Relaxed structures: P-6m2 GaSe(0001) on P63/mmc BaAgP(0001)

8 cells of GaSe(0001) on 6 of BaAgP(0001), with [1-210] along [1-100]; the film is strained by +3.3% and +3.3% in the plane and −2.0% along its normal. The learned potential PET-MAD placed the film on the substrate, for up to three pairs of terminations. DFT then relaxed up to 6 Å on each side of the interface, with the rest of the substrate held and the rest of the film rigid, and the same atoms of each slab alone.

The interface (30 Ag, 30 Ba, 64 Ga, 30 P and 64 Se atoms), relaxed in r2SCAN+rVV10:
218
Lattice="0 7.7661 0 -13.4512 0 0 0 0 67.2" pbc="T T F"
Ba -8.97 0.079 7.291
Ba -4.486 0.079 7.291
Ba -0.002 0.079 7.291
Ag -8.97 5.013 8.934
Ag -4.486 5.013 8.934
Ag -0.002 5.013 8.934
P -11.21 6.474 8.984
P -6.726 6.474 8.984
P -2.243 6.474 8.984
Ag -11.209 1.42 9.192
Ag -6.725 1.42 9.192
Ag -2.241 1.42 9.192
P -8.968 2.541 9.333
P -4.484 2.541 9.333
P -0.001 2.541 9.333
Ba -11.211 3.928 11.325
Ba -6.728 3.928 11.325
Ba -2.244 3.928 11.325
Ba -8.97 7.725 11.353
Ba -4.487 7.725 11.353
Ba -0.003 7.725 11.353
P -11.209 1.294 13.558
P -6.726 1.294 13.558
P -2.242 1.294 13.558
Ag -8.967 2.589 13.558
Ag -4.484 2.589 13.558
Ag 0 2.589 13.558
P -8.967 5.177 13.558
P -4.484 5.177 13.558
P 0 5.177 13.558
Ag -11.209 6.472 13.558
Ag -6.726 6.472 13.558
Ag -2.242 6.472 13.558
Ba -8.967 0 15.775
Ba -4.484 0 15.775
Ba 0 0 15.775
Ba -11.209 3.883 15.775
Ba -6.726 3.883 15.775
Ba -2.242 3.883 15.775
Ag -11.209 1.294 17.991
Ag -6.726 1.294 17.991
Ag -2.242 1.294 17.991
P -8.967 2.589 17.991
P -4.484 2.589 17.991
P 0 2.589 17.991
Ag -8.967 5.177 17.991
Ag -4.484 5.177 17.991
Ag 0 5.177 17.991
P -11.209 6.472 17.991
P -6.726 6.472 17.991
P -2.242 6.472 17.991
Ba -8.967 0 20.207
Ba -4.484 0 20.207
Ba 0 0 20.207
Ba -11.209 3.883 20.207
Ba -6.726 3.883 20.207
Ba -2.242 3.883 20.207
P -11.209 1.294 22.423
P -6.726 1.294 22.423
P -2.242 1.294 22.423
Ag -8.967 2.589 22.423
Ag -4.484 2.589 22.423
Ag 0 2.589 22.423
P -8.967 5.177 22.423
P -4.484 5.177 22.423
P 0 5.177 22.423
Ag -11.209 6.472 22.423
Ag -6.726 6.472 22.423
Ag -2.242 6.472 22.423
Ba -11.208 3.842 24.642
Ba -8.956 0.053 24.7
Ba -4.483 0.05 24.717
Ba -0.008 0.054 24.698
Ba -6.718 3.844 24.67
Ba -2.25 3.844 24.667
P -11.207 6.436 26.631
P -6.714 6.443 26.698
P -2.252 6.443 26.696
Ag -8.946 5.284 26.824
Ag -0.017 5.286 26.814
P -8.95 2.608 26.942
P -0.014 2.607 26.929
Ag -4.482 5.269 26.863
Ag -11.202 1.147 27.029
P -4.482 2.613 26.991
Ag -6.716 1.164 27.073
Ag -2.243 1.163 27.068
Ba -11.214 3.954 28.69
Ba -2.232 3.953 28.848
Ba -6.723 3.953 28.859
Se -11.185 0.088 31.618
Se -4.458 0.087 31.608
Se -7.811 2.029 31.677
Se -1.087 2.031 31.675
Se -4.442 3.973 31.708
Se -7.814 5.903 31.676
Se -1.081 5.901 31.673
Se -11.164 3.971 31.921
Ga -8.99 0.084 32.774
Ga -2.266 0.083 32.771
Ga -12.327 1.943 32.834
Ga -5.573 1.982 32.793
Ga -2.177 3.966 32.834
Ga -12.324 5.996 32.835
Ga -5.571 5.958 32.794
Ga -8.853 3.966 32.863
Ga -8.924 0.087 35.221
Ga -2.2 0.087 35.22
Ga -5.558 2.024 35.233
Ga -5.559 5.916 35.233
Ga -12.292 2.016 35.255
Ga -8.911 3.97 35.273
Ga -2.197 3.97 35.257
Ga -12.292 5.924 35.255
Se -11.163 0.087 36.329
Se -4.437 0.087 36.329
Se -7.8 2.028 36.329
Se -1.074 2.028 36.329
Se -11.163 3.97 36.329
Se -4.437 3.97 36.329
Se -7.8 5.911 36.329
Se -1.074 5.911 36.329
Se -8.92 0.09 39.538
Se -2.194 0.09 39.538
Se -12.283 2.031 39.538
Se -5.557 2.031 39.538
Se -8.92 3.973 39.538
Se -2.194 3.973 39.538
Se -12.283 5.914 39.538
Se -5.557 5.914 39.538
Ga -13.404 0.09 40.642
Ga -6.678 0.09 40.642
Ga -10.041 2.031 40.642
Ga -3.315 2.031 40.642
Ga -13.404 3.973 40.642
Ga -6.678 3.973 40.642
Ga -10.041 5.914 40.642
Ga -3.315 5.914 40.642
Ga -13.401 0.086 43.077
Ga -6.675 0.086 43.077
Ga -10.038 2.027 43.077
Ga -3.313 2.027 43.077
Ga -13.401 3.969 43.077
Ga -6.675 3.969 43.077
Ga -10.038 5.91 43.077
Ga -3.313 5.91 43.077
Se -8.917 0.086 44.18
Se -2.192 0.086 44.18
Se -12.28 2.028 44.18
Se -5.554 2.028 44.18
Se -8.917 3.97 44.18
Se -2.192 3.97 44.18
Se -12.28 5.911 44.18
Se -5.554 5.911 44.18
Se -11.163 0.09 47.392
Se -4.437 0.09 47.392
Se -7.8 2.032 47.392
Se -1.074 2.032 47.392
Se -11.163 3.973 47.392
Se -4.437 3.973 47.392
Se -7.8 5.915 47.392
Se -1.074 5.915 47.392
Ga -8.921 0.091 48.497
Ga -2.195 0.091 48.497
Ga -12.284 2.032 48.497
Ga -5.558 2.032 48.497
Ga -8.921 3.974 48.497
Ga -2.195 3.974 48.497
Ga -12.284 5.915 48.497
Ga -5.558 5.915 48.497
Ga -8.921 0.086 50.934
Ga -2.195 0.086 50.934
Ga -12.283 2.028 50.934
Ga -5.558 2.028 50.934
Ga -8.921 3.969 50.934
Ga -2.195 3.969 50.934
Ga -12.283 5.911 50.934
Ga -5.558 5.911 50.934
Se -11.163 0.087 52.041
Se -4.437 0.087 52.041
Se -7.8 2.028 52.041
Se -1.074 2.028 52.041
Se -11.163 3.97 52.041
Se -4.437 3.97 52.041
Se -7.8 5.911 52.041
Se -1.074 5.911 52.041
Se -8.92 0.09 55.25
Se -2.194 0.09 55.25
Se -12.283 2.031 55.25
Se -5.557 2.031 55.25
Se -8.92 3.973 55.25
Se -2.194 3.973 55.25
Se -12.283 5.914 55.25
Se -5.557 5.914 55.25
Ga -13.403 0.089 56.355
Ga -6.677 0.089 56.355
Ga -10.04 2.031 56.355
Ga -3.314 2.031 56.355
Ga -13.403 3.973 56.355
Ga -6.677 3.973 56.355
Ga -10.04 5.914 56.355
Ga -3.314 5.914 56.355
Ga -13.405 0.086 58.8
Ga -6.679 0.086 58.8
Ga -10.042 2.027 58.8
Ga -3.316 2.027 58.8
Ga -13.405 3.969 58.8
Ga -6.679 3.969 58.8
Ga -10.042 5.91 58.8
Ga -3.316 5.91 58.8
Se -8.92 0.086 59.908
Se -2.195 0.086 59.908
Se -12.283 2.028 59.908
Se -5.557 2.028 59.908
Se -8.92 3.97 59.908
Se -2.195 3.97 59.908
Se -12.283 5.911 59.908
Se -5.557 5.911 59.908

The strained slab of P-6m2 GaSe(0001) alone (64 Ga and 64 Se atoms), relaxed in r2SCAN+rVV10:
128
Lattice="0 7.7661 0 -13.4512 0 0 0 0 43.2" pbc="T T F"
Se -11.173 0.084 7.48
Se -4.447 0.084 7.48
Se -7.81 2.025 7.48
Se -1.084 2.025 7.48
Se -11.173 3.967 7.48
Se -4.447 3.967 7.48
Se -7.81 5.908 7.48
Se -1.084 5.908 7.48
Ga -8.932 0.083 8.589
Ga -2.206 0.083 8.589
Ga -12.295 2.025 8.589
Ga -5.569 2.025 8.589
Ga -8.932 3.966 8.589
Ga -2.206 3.966 8.589
Ga -12.295 5.908 8.589
Ga -5.569 5.908 8.589
Ga -8.93 0.087 11.034
Ga -2.204 0.087 11.034
Ga -12.293 2.028 11.034
Ga -5.567 2.028 11.034
Ga -8.93 3.97 11.034
Ga -2.204 3.97 11.034
Ga -12.293 5.911 11.034
Ga -5.567 5.911 11.034
Se -11.172 0.087 12.141
Se -4.447 0.087 12.141
Se -7.809 2.029 12.141
Se -1.084 2.029 12.141
Se -11.172 3.97 12.141
Se -4.447 3.97 12.141
Se -7.809 5.912 12.141
Se -1.084 5.912 12.141
Se -8.929 0.09 15.35
Se -2.204 0.09 15.35
Se -12.292 2.032 15.35
Se -5.566 2.032 15.35
Se -8.929 3.974 15.35
Se -2.204 3.974 15.35
Se -12.292 5.915 15.35
Se -5.566 5.915 15.35
Ga -13.413 0.09 16.454
Ga -6.687 0.09 16.454
Ga -10.05 2.032 16.454
Ga -3.325 2.032 16.454
Ga -13.413 3.973 16.454
Ga -6.687 3.973 16.454
Ga -10.05 5.915 16.454
Ga -3.325 5.915 16.454
Ga -13.41 0.086 18.889
Ga -6.685 0.086 18.889
Ga -10.048 2.028 18.889
Ga -3.322 2.028 18.889
Ga -13.41 3.969 18.889
Ga -6.685 3.969 18.889
Ga -10.048 5.911 18.889
Ga -3.322 5.911 18.889
Se -8.927 0.087 19.992
Se -2.201 0.087 19.992
Se -12.289 2.029 19.992
Se -5.564 2.029 19.992
Se -8.927 3.97 19.992
Se -2.201 3.97 19.992
Se -12.289 5.912 19.992
Se -5.564 5.912 19.992
Se -11.172 0.091 23.204
Se -4.446 0.091 23.204
Se -7.809 2.032 23.204
Se -1.083 2.032 23.204
Se -11.172 3.974 23.204
Se -4.446 3.974 23.204
Se -7.809 5.915 23.204
Se -1.083 5.915 23.204
Ga -8.93 0.091 24.309
Ga -2.205 0.091 24.309
Ga -12.293 2.033 24.309
Ga -5.567 2.033 24.309
Ga -8.93 3.974 24.309
Ga -2.205 3.974 24.309
Ga -12.293 5.916 24.309
Ga -5.567 5.916 24.309
Ga -8.93 0.087 26.745
Ga -2.204 0.087 26.745
Ga -12.293 2.029 26.745
Ga -5.567 2.029 26.745
Ga -8.93 3.97 26.745
Ga -2.204 3.97 26.745
Ga -12.293 5.912 26.745
Ga -5.567 5.912 26.745
Se -11.172 0.087 27.853
Se -4.447 0.087 27.853
Se -7.809 2.029 27.853
Se -1.084 2.029 27.853
Se -11.172 3.97 27.853
Se -4.447 3.97 27.853
Se -7.809 5.912 27.853
Se -1.084 5.912 27.853
Se -8.929 0.09 31.062
Se -2.204 0.09 31.062
Se -12.292 2.032 31.062
Se -5.566 2.032 31.062
Se -8.929 3.974 31.062
Se -2.204 3.974 31.062
Se -12.292 5.915 31.062
Se -5.566 5.915 31.062
Ga -13.412 0.09 32.167
Ga -6.687 0.09 32.167
Ga -10.049 2.032 32.167
Ga -3.324 2.032 32.167
Ga -13.412 3.973 32.167
Ga -6.687 3.973 32.167
Ga -10.049 5.915 32.167
Ga -3.324 5.915 32.167
Ga -13.414 0.086 34.612
Ga -6.688 0.086 34.612
Ga -10.051 2.028 34.612
Ga -3.326 2.028 34.612
Ga -13.414 3.969 34.612
Ga -6.688 3.969 34.612
Ga -10.051 5.911 34.612
Ga -3.326 5.911 34.612
Se -8.929 0.087 35.72
Se -2.204 0.087 35.72
Se -12.292 2.029 35.72
Se -5.567 2.029 35.72
Se -8.929 3.97 35.72
Se -2.204 3.97 35.72
Se -12.292 5.912 35.72
Se -5.567 5.912 35.72

The interface (30 Ag, 30 Ba, 64 Ga, 30 P and 64 Se atoms), relaxed in r2SCAN+rVV10:
218
Lattice="0 7.7661 0 -13.4512 0 0 0 0 67.2" pbc="T T F"
Ba -8.97 0.079 7.288
Ba -4.486 0.079 7.288
Ba -0.002 0.079 7.288
Ag -8.97 5.013 8.931
Ag -4.486 5.013 8.931
Ag -0.002 5.013 8.931
P -11.21 6.474 8.982
P -6.726 6.474 8.982
P -2.243 6.474 8.982
Ag -11.209 1.42 9.189
Ag -6.725 1.42 9.189
Ag -2.241 1.42 9.189
P -8.968 2.541 9.33
P -4.484 2.541 9.33
P -0.001 2.541 9.33
Ba -11.211 3.928 11.323
Ba -6.728 3.928 11.323
Ba -2.244 3.928 11.323
Ba -8.97 7.725 11.35
Ba -4.487 7.725 11.35
Ba -0.003 7.725 11.35
P -11.209 1.294 13.556
P -6.726 1.294 13.556
P -2.242 1.294 13.556
Ag -8.967 2.589 13.556
Ag -4.484 2.589 13.556
Ag 0 2.589 13.556
P -8.967 5.177 13.556
P -4.484 5.177 13.556
P 0 5.177 13.556
Ag -11.209 6.472 13.556
Ag -6.726 6.472 13.556
Ag -2.242 6.472 13.556
Ba -8.967 0 15.772
Ba -4.484 0 15.772
Ba 0 0 15.772
Ba -11.209 3.883 15.772
Ba -6.726 3.883 15.772
Ba -2.242 3.883 15.772
Ag -11.209 1.294 17.988
Ag -6.726 1.294 17.988
Ag -2.242 1.294 17.988
P -8.967 2.589 17.988
P -4.484 2.589 17.988
P 0 2.589 17.988
Ag -8.967 5.177 17.988
Ag -4.484 5.177 17.988
Ag 0 5.177 17.988
P -11.209 6.472 17.988
P -6.726 6.472 17.988
P -2.242 6.472 17.988
Ba -8.967 0 20.204
Ba -4.484 0 20.204
Ba 0 0 20.204
Ba -11.209 3.883 20.204
Ba -6.726 3.883 20.204
Ba -2.242 3.883 20.204
P -11.209 1.294 22.42
P -6.726 1.294 22.42
P -2.242 1.294 22.42
Ag -8.967 2.589 22.42
Ag -4.484 2.589 22.42
Ag 0 2.589 22.42
P -8.967 5.177 22.42
P -4.484 5.177 22.42
P 0 5.177 22.42
Ag -11.209 6.472 22.42
Ag -6.726 6.472 22.42
Ag -2.242 6.472 22.42
Ba -2.241 3.841 24.639
Ba -8.967 0.05 24.715
Ba -13.44 0.053 24.698
Ba -4.492 0.053 24.695
Ba -11.202 3.844 24.667
Ba -6.734 3.844 24.665
P -2.24 6.435 26.629
P -11.198 6.442 26.695
P -6.736 6.442 26.694
Ag -13.431 5.283 26.82
Ag -4.501 5.285 26.813
P -13.434 2.607 26.938
P -4.498 2.606 26.927
Ag -8.967 5.268 26.861
Ag -2.241 1.146 27.027
P -8.967 2.613 26.989
Ag -11.201 1.163 27.07
Ag -6.728 1.162 27.066
Ba -2.245 3.953 28.689
Ba -6.717 3.952 28.846
Ba -11.209 3.953 28.855
Se -8.958 0.086 31.607
Se -2.233 0.088 31.616
Se -12.31 2.029 31.674
Se -5.587 2.03 31.674
Se -8.941 3.972 31.705
Se -12.313 5.902 31.673
Se -5.582 5.901 31.672
Se -2.213 3.97 31.92
Ga -6.766 0.083 32.77
Ga -0.038 0.084 32.771
Ga -3.376 1.942 32.833
Ga -10.073 1.982 32.791
Ga -6.677 3.966 32.832
Ga -10.071 5.956 32.792
Ga -3.373 5.996 32.834
Ga -13.353 3.965 32.861
Ga -13.423 0.086 35.22
Ga -6.699 0.086 35.22
Ga -10.057 2.024 35.232
Ga -10.059 5.915 35.232
Ga -3.34 2.015 35.254
Ga -13.41 3.969 35.272
Ga -6.696 3.97 35.257
Ga -3.34 5.924 35.255
Se -8.936 0.086 36.328
Se -2.211 0.086 36.328
Se -12.299 2.028 36.328
Se -5.574 2.028 36.328
Se -8.936 3.969 36.328
Se -2.211 3.969 36.328
Se -12.299 5.911 36.328
Se -5.574 5.911 36.328
Se -11.182 0.09 39.54
Se -4.456 0.09 39.54
Se -7.819 2.031 39.54
Se -1.093 2.031 39.54
Se -11.182 3.973 39.54
Se -4.456 3.973 39.54
Se -7.819 5.914 39.54
Se -1.093 5.914 39.54
Ga -8.94 0.09 40.644
Ga -2.215 0.09 40.644
Ga -12.303 2.032 40.644
Ga -5.577 2.032 40.644
Ga -8.94 3.973 40.644
Ga -2.215 3.973 40.644
Ga -12.303 5.915 40.644
Ga -5.577 5.915 40.644
Ga -8.94 0.086 43.081
Ga -2.214 0.086 43.081
Ga -12.302 2.027 43.081
Ga -5.577 2.027 43.081
Ga -8.94 3.969 43.081
Ga -2.214 3.969 43.081
Ga -12.302 5.91 43.081
Ga -5.577 5.91 43.081
Se -11.182 0.086 44.189
Se -4.456 0.086 44.189
Se -7.819 2.028 44.189
Se -1.093 2.028 44.189
Se -11.182 3.969 44.189
Se -4.456 3.969 44.189
Se -7.819 5.911 44.189
Se -1.093 5.911 44.189
Se -8.939 0.089 47.398
Se -2.213 0.089 47.398
Se -12.302 2.031 47.398
Se -5.576 2.031 47.398
Se -8.939 3.972 47.398
Se -2.213 3.972 47.398
Se -12.302 5.914 47.398
Se -5.576 5.914 47.398
Ga -13.423 0.089 48.502
Ga -6.697 0.089 48.502
Ga -10.06 2.031 48.502
Ga -3.334 2.031 48.502
Ga -13.423 3.972 48.502
Ga -6.697 3.972 48.502
Ga -10.06 5.914 48.502
Ga -3.334 5.914 48.502
Ga -13.42 0.085 50.937
Ga -6.695 0.085 50.937
Ga -10.057 2.027 50.937
Ga -3.332 2.027 50.937
Ga -13.42 3.968 50.937
Ga -6.695 3.968 50.937
Ga -10.057 5.91 50.937
Ga -3.332 5.91 50.937
Se -8.936 0.086 52.04
Se -2.211 0.086 52.04
Se -12.299 2.028 52.04
Se -5.574 2.028 52.04
Se -8.936 3.969 52.04
Se -2.211 3.969 52.04
Se -12.299 5.911 52.04
Se -5.574 5.911 52.04
Se -11.182 0.09 55.252
Se -4.456 0.09 55.252
Se -7.819 2.031 55.252
Se -1.093 2.031 55.252
Se -11.182 3.973 55.252
Se -4.456 3.973 55.252
Se -7.819 5.914 55.252
Se -1.093 5.914 55.252
Ga -8.939 0.09 56.357
Ga -2.213 0.09 56.357
Ga -12.302 2.031 56.357
Ga -5.576 2.031 56.357
Ga -8.939 3.973 56.357
Ga -2.213 3.973 56.357
Ga -12.302 5.914 56.357
Ga -5.576 5.914 56.357
Ga -8.942 0.086 58.803
Ga -2.216 0.086 58.803
Ga -12.304 2.028 58.803
Ga -5.579 2.028 58.803
Ga -8.942 3.969 58.803
Ga -2.216 3.969 58.803
Ga -12.304 5.911 58.803
Ga -5.579 5.911 58.803
Se -11.182 0.087 59.911
Se -4.457 0.087 59.911
Se -7.82 2.029 59.911
Se -1.094 2.029 59.911
Se -11.182 3.97 59.911
Se -4.457 3.97 59.911
Se -7.82 5.912 59.911
Se -1.094 5.912 59.911

The strained slab of P-6m2 GaSe(0001) alone (64 Ga and 64 Se atoms), relaxed in r2SCAN+rVV10:
128
Lattice="0 7.7661 0 -13.4512 0 0 0 0 43.2" pbc="T T F"
Se -8.947 0.083 7.479
Se -2.222 0.083 7.479
Se -12.31 2.025 7.479
Se -5.585 2.025 7.479
Se -8.947 3.966 7.479
Se -2.222 3.966 7.479
Se -12.31 5.908 7.479
Se -5.585 5.908 7.479
Ga -13.432 0.083 8.587
Ga -6.707 0.083 8.587
Ga -10.069 2.024 8.587
Ga -3.344 2.024 8.587
Ga -13.432 3.966 8.587
Ga -6.707 3.966 8.587
Ga -10.069 5.907 8.587
Ga -3.344 5.907 8.587
Ga -13.431 0.086 11.031
Ga -6.705 0.086 11.031
Ga -10.068 2.028 11.031
Ga -3.342 2.028 11.031
Ga -13.431 3.969 11.031
Ga -6.705 3.969 11.031
Ga -10.068 5.911 11.031
Ga -3.342 5.911 11.031
Se -8.948 0.087 12.137
Se -2.222 0.087 12.137
Se -12.31 2.029 12.137
Se -5.585 2.029 12.137
Se -8.948 3.97 12.137
Se -2.222 3.97 12.137
Se -12.31 5.912 12.137
Se -5.585 5.912 12.137
Se -11.193 0.091 15.349
Se -4.467 0.091 15.349
Se -7.83 2.032 15.349
Se -1.105 2.032 15.349
Se -11.193 3.974 15.349
Se -4.467 3.974 15.349
Se -7.83 5.915 15.349
Se -1.105 5.915 15.349
Ga -8.951 0.091 16.454
Ga -2.226 0.091 16.454
Ga -12.314 2.033 16.454
Ga -5.588 2.033 16.454
Ga -8.951 3.974 16.454
Ga -2.226 3.974 16.454
Ga -12.314 5.916 16.454
Ga -5.588 5.916 16.454
Ga -8.951 0.087 18.89
Ga -2.225 0.087 18.89
Ga -12.314 2.028 18.89
Ga -5.588 2.028 18.89
Ga -8.951 3.97 18.89
Ga -2.225 3.97 18.89
Ga -12.314 5.911 18.89
Ga -5.588 5.911 18.89
Se -11.193 0.087 19.998
Se -4.467 0.087 19.998
Se -7.83 2.029 19.998
Se -1.105 2.029 19.998
Se -11.193 3.97 19.998
Se -4.467 3.97 19.998
Se -7.83 5.912 19.998
Se -1.105 5.912 19.998
Se -8.95 0.09 23.207
Se -2.225 0.09 23.207
Se -12.313 2.032 23.207
Se -5.587 2.032 23.207
Se -8.95 3.973 23.207
Se -2.225 3.973 23.207
Se -12.313 5.915 23.207
Se -5.587 5.915 23.207
Ga -13.434 0.09 24.311
Ga -6.708 0.09 24.311
Ga -10.071 2.032 24.311
Ga -3.345 2.032 24.311
Ga -13.434 3.973 24.311
Ga -6.708 3.973 24.311
Ga -10.071 5.915 24.311
Ga -3.345 5.915 24.311
Ga -13.431 0.086 26.746
Ga -6.706 0.086 26.746
Ga -10.069 2.028 26.746
Ga -3.343 2.028 26.746
Ga -13.431 3.969 26.746
Ga -6.706 3.969 26.746
Ga -10.069 5.911 26.746
Ga -3.343 5.911 26.746
Se -8.948 0.087 27.85
Se -2.222 0.087 27.85
Se -12.31 2.029 27.85
Se -5.585 2.029 27.85
Se -8.948 3.97 27.85
Se -2.222 3.97 27.85
Se -12.31 5.912 27.85
Se -5.585 5.912 27.85
Se -11.193 0.091 31.062
Se -4.467 0.091 31.062
Se -7.83 2.032 31.062
Se -1.105 2.032 31.062
Se -11.193 3.974 31.062
Se -4.467 3.974 31.062
Se -7.83 5.915 31.062
Se -1.105 5.915 31.062
Ga -8.95 0.091 32.167
Ga -2.225 0.091 32.167
Ga -12.313 2.032 32.167
Ga -5.588 2.032 32.167
Ga -8.95 3.974 32.167
Ga -2.225 3.974 32.167
Ga -12.313 5.915 32.167
Ga -5.588 5.915 32.167
Ga -8.953 0.087 34.612
Ga -2.227 0.087 34.612
Ga -12.316 2.029 34.612
Ga -5.59 2.029 34.612
Ga -8.953 3.97 34.612
Ga -2.227 3.97 34.612
Ga -12.316 5.912 34.612
Ga -5.59 5.912 34.612
Se -11.194 0.088 35.721
Se -4.468 0.088 35.721
Se -7.831 2.029 35.721
Se -1.105 2.029 35.721
Se -11.194 3.971 35.721
Se -4.468 3.971 35.721
Se -7.831 5.912 35.721
Se -1.105 5.912 35.721
